Relaxed structures: Pm-3m MgAg(100) on Fdd2 Sr3As4(110)

13 cells of MgAg(100) on 2 of Sr3As4(110), with [02-3] along [1-10]; the film is strained by +1.0% and −1.8% in the plane and +0.8% along its normal. The learned potential PET-MAD placed the film on the substrate, for up to three pairs of terminations. DFT then relaxed up to 6 Å on each side of the interface, with the rest of the substrate held and the rest of the film rigid, and the same atoms of each slab alone.

The interface (52 Ag, 64 As, 52 Mg and 48 Sr atoms), relaxed in r2SCAN+rVV10:
216
Lattice="0 11.6323 0 -11.9673 0 0 0 0 50.4" pbc="T T F"
As -11.874 8.869 7.369
As -5.891 8.869 7.369
Sr -10.629 6.184 8.222
Sr -4.645 6.184 8.222
Sr -6.062 0.095 8.345
Sr -0.079 0.095 8.345
As -6.018 3.261 8.932
As -0.035 3.261 8.932
As -7.526 5.221 9.055
As -1.542 5.221 9.055
As -10.266 9.26 9.155
As -4.282 9.26 9.155
Sr -7.408 8.394 10.064
Sr -1.425 8.394 10.064
Sr -8.975 2.768 10.237
Sr -2.991 2.768 10.237
As -7.66 0.033 10.916
As -1.677 0.033 10.916
As -11.935 1.852 11.066
As -5.951 1.852 11.066
As -10.412 7.593 11.078
As -4.428 7.593 11.078
Sr -6.142 4.958 11.963
Sr -0.159 4.958 11.963
Sr -10.628 10.704 12.034
Sr -4.644 10.704 12.034
As -6.093 7.98 12.875
As -0.109 7.98 12.875
As -9.085 4.154 13.015
As -3.101 4.154 13.015
Sr -7.63 1.411 13.868
Sr -1.646 1.411 13.868
Sr -9.126 7.187 13.917
Sr -3.142 7.187 13.917
As -10.581 0.531 14.839
As -4.597 0.531 14.839
As -7.465 4.54 14.848
As -1.482 4.54 14.848
As -8.961 10.291 14.794
As -2.978 10.291 14.794
Sr -10.464 3.69 15.804
Sr -4.48 3.69 15.804
Sr -11.96 9.506 15.804
Sr -5.976 9.506 15.804
As -7.465 2.841 16.76
As -1.482 2.841 16.76
As -10.581 6.849 16.769
As -4.597 6.849 16.769
As -8.961 8.722 16.814
As -2.978 8.722 16.814
Sr -9.126 0.194 17.691
Sr -3.142 0.194 17.691
Sr -7.63 5.969 17.74
Sr -1.646 5.969 17.74
As -9.085 3.227 18.593
As -3.101 3.227 18.593
As -6.093 11.033 18.733
As -0.109 11.033 18.733
Sr -6.134 2.433 19.636
Sr -0.15 2.433 19.636
Sr -10.622 8.29 19.587
Sr -4.638 8.29 19.587
As -11.953 5.538 20.512
As -5.969 5.538 20.512
As -7.589 7.41 20.557
As -1.605 7.41 20.557
As -10.457 11.419 20.566
As -4.474 11.419 20.566
Sr -8.968 4.753 21.522
Sr -2.984 4.753 21.522
Sr -7.472 10.569 21.522
Sr -1.488 10.569 21.522
As -7.589 2.096 22.488
As -1.605 2.096 22.488
As -11.953 3.969 22.532
As -5.969 3.969 22.532
As -10.457 9.72 22.478
As -4.474 9.72 22.478
Sr -6.134 7.073 23.409
Sr -0.15 7.073 23.409
Sr -10.622 1.216 23.458
Sr -4.638 1.216 23.458
As -6.093 10.106 24.311
As -0.109 10.106 24.311
As -9.223 6.312 24.388
As -3.207 6.181 24.503
Sr -7.674 3.659 25.22
Sr -3.008 9.283 25.169
Sr -9.037 9.385 25.223
Sr -1.593 3.522 25.316
As -2.836 0.779 25.98
As -8.739 0.8 26.096
As -7.516 6.845 26.111
As -1.497 6.568 26.221
As -4.816 2.337 26.441
As -10.525 2.501 26.403
Sr -5.667 11.056 27.325
Sr -11.65 11.475 27.317
Sr -10.611 5.488 27.352
Sr -4.651 5.493 27.387
As -2.672 10.906 27.932
As -7.605 5.288 27.958
As -1.676 4.967 28.232
As -8.713 10.979 28.169
Sr -8.02 2.394 28.734
Sr -2.945 2.203 28.789
Sr -2.079 8.073 28.774
Sr -8.125 8.089 28.944
As -4.993 8.314 29.65
As -11.287 7.762 29.908
As -5.199 3.764 30.281
As -9.737 4.471 30.429
Mg -0.337 5.2 30.753
Mg -3.809 10.327 31.316
Mg -4.614 6.199 31.377
Mg -8.29 11.36 31.442
Mg -10.315 2.283 31.641
Mg -7.433 4.355 31.648
Mg -11.1 9.682 31.61
Mg -1.042 0.696 31.686
Mg -5.64 1.544 31.656
Mg -9.494 6.859 31.748
Mg -2.99 3.399 31.841
Mg -6.463 8.682 31.793
Mg -1.568 7.833 31.924
Ag -0.584 3.092 33.122
Ag -10.591 0.144 33.228
Ag -3.363 0.941 33.173
Ag -7.952 1.957 33.221
Ag -2.294 5.613 33.225
Ag -8.783 9.187 33.192
Ag -5.978 10.948 33.249
Ag -9.938 4.634 33.321
Ag -6.944 6.479 33.343
Ag -1.538 10.132 33.269
Ag -5.258 3.894 33.355
Ag -4.105 8.283 33.373
Ag -11.505 7.289 33.598
Mg -0.991 0.724 34.911
Mg -5.604 1.574 34.939
Mg -10.254 2.404 34.945
Mg -2.869 3.315 34.935
Mg -11.128 9.643 34.946
Mg -7.517 4.209 34.951
Mg -0.132 5.087 35.042
Mg -4.637 6.044 34.954
Mg -9.213 6.923 34.994
Mg -1.896 7.832 35.037
Mg -6.494 8.738 34.978
Mg -3.761 10.513 35.008
Mg -8.338 11.387 34.952
Ag -10.667 0.214 36.659
Ag -3.302 1.109 36.659
Ag -7.905 2.004 36.659
Ag -0.54 2.898 36.659
Ag -5.143 3.793 36.659
Ag -9.746 4.688 36.659
Ag -2.382 5.583 36.659
Ag -6.984 6.478 36.659
Ag -11.587 7.372 36.659
Ag -4.223 8.267 36.659
Ag -8.825 9.162 36.659
Ag -1.461 10.057 36.659
Ag -6.064 10.952 36.659
Mg -1.001 0.661 38.315
Mg -5.604 1.556 38.315
Mg -10.206 2.451 38.315
Mg -2.842 3.346 38.315
Mg -7.445 4.241 38.315
Mg -0.08 5.136 38.315
Mg -4.683 6.03 38.315
Mg -9.286 6.925 38.315
Mg -1.921 7.82 38.315
Mg -6.524 8.715 38.315
Mg -11.127 9.61 38.315
Mg -3.762 10.504 38.315
Mg -8.365 11.399 38.315
Ag -10.666 0.215 39.943
Ag -3.302 1.11 39.943
Ag -7.904 2.005 39.943
Ag -0.54 2.899 39.943
Ag -5.143 3.794 39.943
Ag -9.745 4.689 39.943
Ag -2.381 5.584 39.943
Ag -6.984 6.479 39.943
Ag -11.587 7.373 39.943
Ag -4.222 8.268 39.943
Ag -8.825 9.163 39.943
Ag -1.46 10.058 39.943
Ag -6.063 10.953 39.943
Mg -1 0.66 41.617
Mg -5.602 1.555 41.617
Mg -10.205 2.45 41.617
Mg -2.841 3.345 41.617
Mg -7.444 4.239 41.617
Mg -0.079 5.134 41.617
Mg -4.682 6.029 41.617
Mg -9.285 6.924 41.617
Mg -1.92 7.819 41.617
Mg -6.523 8.713 41.617
Mg -11.126 9.608 41.617
Mg -3.761 10.503 41.617
Mg -8.364 11.398 41.617
Ag -10.666 0.213 43.181
Ag -3.301 1.108 43.181
Ag -7.904 2.003 43.181
Ag -0.54 2.898 43.181
Ag -5.142 3.792 43.181
Ag -9.745 4.687 43.181
Ag -2.381 5.582 43.181
Ag -6.984 6.477 43.181
Ag -11.586 7.372 43.181
Ag -4.222 8.266 43.181
Ag -8.825 9.161 43.181
Ag -1.46 10.056 43.181
Ag -6.063 10.951 43.181

The strained slab of Pm-3m MgAg(100) alone (52 Ag and 52 Mg atoms), relaxed in r2SCAN+rVV10:
104
Lattice="0 11.6323 0 -11.9673 0 0 0 0 25.6" pbc="T T F"
Mg -0.987 0.671 7.015
Mg -5.589 1.566 7.016
Mg -10.193 2.461 7.016
Mg -2.829 3.355 7.015
Mg -7.432 4.25 7.015
Mg -0.067 5.145 7.015
Mg -4.669 6.04 7.014
Mg -9.271 6.935 7.015
Mg -1.907 7.829 7.016
Mg -6.512 8.725 7.016
Mg -11.116 9.619 7.015
Mg -3.75 10.514 7.015
Mg -8.352 11.409 7.014
Ag -10.652 0.223 8.581
Ag -3.287 1.118 8.582
Ag -7.891 2.013 8.581
Ag -0.527 2.908 8.582
Ag -5.13 3.804 8.581
Ag -9.734 4.699 8.581
Ag -2.369 5.592 8.581
Ag -6.969 6.486 8.581
Ag -11.571 7.382 8.581
Ag -4.21 8.277 8.581
Ag -8.815 9.173 8.582
Ag -1.45 10.067 8.582
Ag -6.051 10.962 8.581
Mg -0.987 0.671 10.288
Mg -5.59 1.566 10.288
Mg -10.193 2.461 10.288
Mg -2.829 3.355 10.288
Mg -7.432 4.25 10.288
Mg -0.067 5.145 10.288
Mg -4.669 6.04 10.288
Mg -9.271 6.935 10.288
Mg -1.908 7.829 10.287
Mg -6.511 8.724 10.287
Mg -11.115 9.619 10.288
Mg -3.75 10.513 10.288
Mg -8.352 11.409 10.288
Ag -10.653 0.224 11.972
Ag -3.289 1.119 11.972
Ag -7.892 2.013 11.972
Ag -0.527 2.908 11.972
Ag -5.13 3.803 11.972
Ag -9.733 4.698 11.972
Ag -2.368 5.593 11.972
Ag -6.971 6.487 11.972
Ag -11.574 7.382 11.972
Ag -4.209 8.277 11.972
Ag -8.812 9.172 11.972
Ag -1.448 10.066 11.972
Ag -6.05 10.961 11.972
Mg -0.987 0.671 13.628
Mg -5.59 1.566 13.628
Mg -10.193 2.461 13.628
Mg -2.829 3.355 13.628
Mg -7.431 4.25 13.628
Mg -0.067 5.145 13.628
Mg -4.67 6.04 13.628
Mg -9.273 6.935 13.628
Mg -1.908 7.83 13.628
Mg -6.511 8.724 13.628
Mg -11.114 9.619 13.628
Mg -3.749 10.514 13.628
Mg -8.352 11.409 13.628
Ag -10.653 0.225 15.255
Ag -3.288 1.119 15.255
Ag -7.891 2.014 15.255
Ag -0.527 2.909 15.255
Ag -5.129 3.804 15.255
Ag -9.732 4.699 15.255
Ag -2.368 5.593 15.255
Ag -6.971 6.488 15.255
Ag -11.573 7.383 15.255
Ag -4.209 8.278 15.255
Ag -8.812 9.172 15.255
Ag -1.447 10.067 15.255
Ag -6.05 10.962 15.255
Mg -0.986 0.67 16.93
Mg -5.589 1.565 16.93
Mg -10.192 2.459 16.93
Mg -2.828 3.354 16.93
Mg -7.43 4.249 16.93
Mg -0.066 5.144 16.93
Mg -4.669 6.038 16.93
Mg -9.271 6.933 16.93
Mg -1.907 7.828 16.93
Mg -6.51 8.723 16.93
Mg -11.113 9.618 16.93
Mg -3.748 10.512 16.93
Mg -8.351 11.407 16.93
Ag -10.652 0.223 18.494
Ag -3.288 1.118 18.494
Ag -7.891 2.012 18.494
Ag -0.526 2.907 18.494
Ag -5.129 3.802 18.494
Ag -9.732 4.697 18.494
Ag -2.368 5.592 18.494
Ag -6.97 6.486 18.494
Ag -11.573 7.381 18.494
Ag -4.209 8.276 18.494
Ag -8.811 9.171 18.494
Ag -1.447 10.066 18.494
Ag -6.05 10.96 18.494

The interface (52 Ag, 64 As, 52 Mg and 48 Sr atoms), relaxed in r2SCAN+rVV10:
216
Lattice="0 11.6323 0 -11.9673 0 0 0 0 50.4" pbc="T T F"
As -11.874 8.869 7.551
As -5.891 8.869 7.551
Sr -10.629 6.184 8.404
Sr -4.645 6.184 8.404
Sr -6.062 0.095 8.527
Sr -0.079 0.095 8.527
As -6.018 3.261 9.114
As -0.035 3.261 9.114
As -7.526 5.221 9.237
As -1.542 5.221 9.237
As -10.266 9.26 9.337
As -4.282 9.26 9.337
Sr -7.408 8.394 10.246
Sr -1.425 8.394 10.246
Sr -8.975 2.768 10.419
Sr -2.991 2.768 10.419
As -7.66 0.033 11.098
As -1.677 0.033 11.098
As -11.935 1.852 11.247
As -5.951 1.852 11.247
As -10.412 7.593 11.26
As -4.428 7.593 11.26
Sr -6.142 4.958 12.145
Sr -0.159 4.958 12.145
Sr -10.628 10.704 12.216
Sr -4.644 10.704 12.216
As -6.093 7.98 13.057
As -0.109 7.98 13.057
As -9.085 4.154 13.197
As -3.101 4.154 13.197
Sr -7.63 1.411 14.05
Sr -1.646 1.411 14.05
Sr -9.126 7.187 14.099
Sr -3.142 7.187 14.099
As -10.581 0.531 15.021
As -4.597 0.531 15.021
As -7.465 4.54 15.03
As -1.482 4.54 15.03
As -8.961 10.291 14.976
As -2.978 10.291 14.976
Sr -10.464 3.69 15.986
Sr -4.48 3.69 15.986
Sr -11.96 9.506 15.986
Sr -5.976 9.506 15.986
As -7.465 2.841 16.942
As -1.482 2.841 16.942
As -10.581 6.849 16.951
As -4.597 6.849 16.951
As -8.961 8.722 16.996
As -2.978 8.722 16.996
Sr -9.126 0.194 17.873
Sr -3.142 0.194 17.873
Sr -7.63 5.969 17.922
Sr -1.646 5.969 17.922
As -9.085 3.227 18.775
As -3.101 3.227 18.775
As -6.093 11.033 18.915
As -0.109 11.033 18.915
Sr -6.134 2.433 19.817
Sr -0.15 2.433 19.817
Sr -10.622 8.29 19.768
Sr -4.638 8.29 19.768
As -11.953 5.538 20.694
As -5.969 5.538 20.694
As -7.589 7.41 20.739
As -1.605 7.41 20.739
As -10.457 11.419 20.748
As -4.474 11.419 20.748
Sr -8.968 4.753 21.704
Sr -2.984 4.753 21.704
Sr -7.472 10.569 21.704
Sr -1.488 10.569 21.704
As -7.589 2.096 22.67
As -1.605 2.096 22.67
As -11.953 3.969 22.714
As -5.969 3.969 22.714
As -10.457 9.72 22.66
As -4.474 9.72 22.66
Sr -10.622 1.216 23.64
Sr -4.638 1.216 23.64
Sr -6.134 7.073 23.591
Sr -0.15 7.073 23.591
As -9.152 6.332 24.471
As -6.093 10.106 24.493
As -0.109 10.106 24.493
As -3.148 6.223 24.599
Sr -7.626 3.563 25.417
Sr -1.652 3.494 25.509
Sr -3.148 9.26 25.52
Sr -9.123 9.354 25.517
As -7.5 6.739 26.261
As -1.463 6.573 26.363
As -8.884 0.787 26.468
As -10.579 2.61 26.523
As -2.946 0.683 26.561
As -4.619 2.522 26.556
Sr -10.454 5.78 27.278
Sr -4.428 5.742 27.442
Sr -11.932 0.028 27.486
Sr -5.936 11.49 27.466
As -7.371 5.117 28.059
As -1.375 5.028 28.368
As -4.542 8.816 28.443
As -10.472 9.126 28.489
As -8.885 11.049 28.618
As -3.045 10.831 28.72
Sr -1.412 8.134 29.014
Sr -8.934 2.701 29.152
Sr -7.593 7.968 29.183
Sr -3.147 2.509 29.269
As -5.237 4.64 30.315
As -9.822 5.583 30.328
Ag -2.764 5.472 30.682
Ag -4.643 7.619 31.005
Ag -10.282 8.132 30.977
Ag -8.194 0.486 31.317
Ag -5.913 2.305 31.342
Ag -11.56 10.586 31.313
Ag -3.853 11.463 31.331
Ag -0.977 1.544 31.504
Ag -7.502 5.215 31.53
Ag -6.424 9.858 31.477
Ag -0.268 6.162 31.585
Ag -10.732 3.496 31.686
Ag -2.115 8.917 31.797
Mg -9.026 9.992 32.881
Mg -10.67 1.082 32.953
Mg -3.502 2.076 33.009
Mg -8.126 2.902 33.042
Mg -1.061 3.926 32.985
Mg -5.152 4.824 32.981
Mg -7.032 7.547 33.003
Mg -9.816 5.845 33.062
Mg -6.145 0.331 33.175
Mg -2.593 6.626 33.168
Mg -11.764 8.427 33.236
Mg -4.39 9.301 33.238
Mg -1.64 11.137 33.184
Ag -7.53 5.233 34.633
Ag -5.766 2.606 34.748
Ag -10.487 3.456 34.658
Ag -8.528 0.673 34.76
Ag -1.143 1.706 34.774
Ag -3.074 4.335 34.833
Ag -0.22 6.088 34.753
Ag -4.846 7.015 34.821
Ag -9.387 7.967 34.799
Ag -6.747 9.734 34.802
Ag -11.262 10.677 34.806
Ag -2.077 8.845 34.859
Ag -3.919 11.531 34.852
Mg -6.231 0.328 36.424
Mg -10.834 1.223 36.424
Mg -3.469 2.118 36.424
Mg -8.072 3.013 36.424
Mg -0.708 3.908 36.424
Mg -5.31 4.803 36.424
Mg -9.913 5.697 36.424
Mg -2.549 6.592 36.424
Mg -7.151 7.487 36.424
Mg -11.754 8.382 36.424
Mg -4.39 9.277 36.424
Mg -8.993 10.171 36.424
Mg -1.628 11.066 36.424
Ag -8.532 0.776 38.081
Ag -1.168 1.671 38.081
Ag -5.771 2.566 38.081
Ag -10.373 3.46 38.081
Ag -3.009 4.355 38.081
Ag -7.612 5.25 38.081
Ag -0.247 6.145 38.081
Ag -4.85 7.04 38.081
Ag -9.453 7.934 38.081
Ag -2.088 8.829 38.081
Ag -6.691 9.724 38.081
Ag -11.294 10.619 38.081
Ag -3.929 11.513 38.081
Mg -6.232 0.327 39.693
Mg -10.835 1.222 39.693
Mg -3.47 2.117 39.693
Mg -8.073 3.011 39.693
Mg -0.708 3.906 39.693
Mg -5.311 4.801 39.693
Mg -9.914 5.696 39.693
Mg -2.55 6.591 39.693
Mg -7.152 7.485 39.693
Mg -11.755 8.38 39.693
Mg -4.391 9.275 39.693
Mg -8.993 10.17 39.693
Mg -1.629 11.065 39.693
Ag -8.532 0.776 41.369
Ag -1.168 1.671 41.369
Ag -5.771 2.566 41.369
Ag -10.373 3.46 41.369
Ag -3.009 4.355 41.369
Ag -7.612 5.25 41.369
Ag -0.247 6.145 41.369
Ag -4.85 7.04 41.369
Ag -9.453 7.934 41.369
Ag -2.088 8.829 41.369
Ag -6.691 9.724 41.369
Ag -11.294 10.619 41.369
Ag -3.929 11.514 41.369
Mg -6.231 0.327 42.929
Mg -10.834 1.222 42.929
Mg -3.47 2.117 42.929
Mg -8.072 3.011 42.929
Mg -0.708 3.906 42.929
Mg -5.311 4.801 42.929
Mg -9.914 5.696 42.929
Mg -2.549 6.59 42.929
Mg -7.152 7.485 42.929
Mg -11.755 8.38 42.929
Mg -4.39 9.275 42.929
Mg -8.993 10.17 42.929
Mg -1.629 11.064 42.929

The strained slab of Pm-3m MgAg(100) alone (52 Ag and 52 Mg atoms), relaxed in r2SCAN+rVV10:
104
Lattice="0 11.6323 0 -11.9673 0 0 0 0 25.6" pbc="T T F"
Ag -8.528 0.787 7.088
Ag -1.164 1.682 7.088
Ag -5.766 2.577 7.088
Ag -10.369 3.472 7.088
Ag -3.005 4.367 7.088
Ag -7.608 5.261 7.088
Ag -0.243 6.156 7.088
Ag -4.846 7.051 7.088
Ag -9.449 7.946 7.088
Ag -2.084 8.841 7.088
Ag -6.687 9.735 7.088
Ag -11.29 10.63 7.088
Ag -3.925 11.525 7.088
Mg -6.226 0.34 8.645
Mg -10.829 1.235 8.645
Mg -3.465 2.13 8.645
Mg -8.068 3.024 8.645
Mg -0.703 3.919 8.645
Mg -5.306 4.814 8.645
Mg -9.909 5.709 8.645
Mg -2.544 6.604 8.645
Mg -7.147 7.498 8.645
Mg -11.75 8.393 8.645
Mg -4.385 9.288 8.645
Mg -8.988 10.183 8.645
Mg -1.624 11.077 8.645
Ag -8.528 0.788 10.354
Ag -1.163 1.682 10.354
Ag -5.766 2.577 10.354
Ag -10.369 3.472 10.354
Ag -3.004 4.367 10.354
Ag -7.607 5.262 10.354
Ag -0.242 6.156 10.354
Ag -4.845 7.051 10.354
Ag -9.448 7.946 10.354
Ag -2.084 8.841 10.354
Ag -6.686 9.736 10.354
Ag -11.289 10.63 10.354
Ag -3.925 11.525 10.354
Mg -6.226 0.34 11.98
Mg -10.828 1.235 11.98
Mg -3.464 2.13 11.98
Mg -8.067 3.024 11.98
Mg -0.702 3.919 11.98
Mg -5.305 4.814 11.98
Mg -9.908 5.709 11.98
Mg -2.543 6.604 11.98
Mg -7.146 7.498 11.98
Mg -11.749 8.393 11.98
Mg -4.385 9.288 11.98
Mg -8.987 10.183 11.98
Mg -1.623 11.078 11.98
Ag -8.527 0.787 13.636
Ag -1.163 1.682 13.636
Ag -5.765 2.577 13.636
Ag -10.368 3.472 13.636
Ag -3.004 4.367 13.636
Ag -7.606 5.261 13.636
Ag -0.242 6.156 13.636
Ag -4.845 7.051 13.636
Ag -9.448 7.946 13.636
Ag -2.083 8.841 13.636
Ag -6.686 9.736 13.636
Ag -11.289 10.63 13.636
Ag -3.924 11.525 13.636
Mg -6.226 0.339 15.249
Mg -10.829 1.234 15.249
Mg -3.465 2.128 15.249
Mg -8.068 3.023 15.249
Mg -0.703 3.918 15.249
Mg -5.306 4.813 15.249
Mg -9.909 5.707 15.249
Mg -2.544 6.602 15.249
Mg -7.147 7.497 15.249
Mg -11.75 8.392 15.249
Mg -4.385 9.287 15.249
Mg -8.988 10.181 15.249
Mg -1.624 11.076 15.249
Ag -8.527 0.788 16.924
Ag -1.163 1.682 16.924
Ag -5.765 2.577 16.924
Ag -10.368 3.472 16.924
Ag -3.004 4.367 16.924
Ag -7.606 5.262 16.924
Ag -0.242 6.156 16.924
Ag -4.845 7.051 16.924
Ag -9.448 7.946 16.924
Ag -2.083 8.841 16.924
Ag -6.686 9.736 16.924
Ag -11.289 10.63 16.924
Ag -3.924 11.525 16.924
Mg -6.226 0.339 18.485
Mg -10.829 1.233 18.485
Mg -3.464 2.128 18.485
Mg -8.067 3.023 18.485
Mg -0.703 3.918 18.485
Mg -5.306 4.813 18.485
Mg -9.908 5.707 18.485
Mg -2.544 6.602 18.485
Mg -7.147 7.497 18.485
Mg -11.749 8.392 18.485
Mg -4.385 9.287 18.485
Mg -8.988 10.181 18.485
Mg -1.623 11.076 18.485
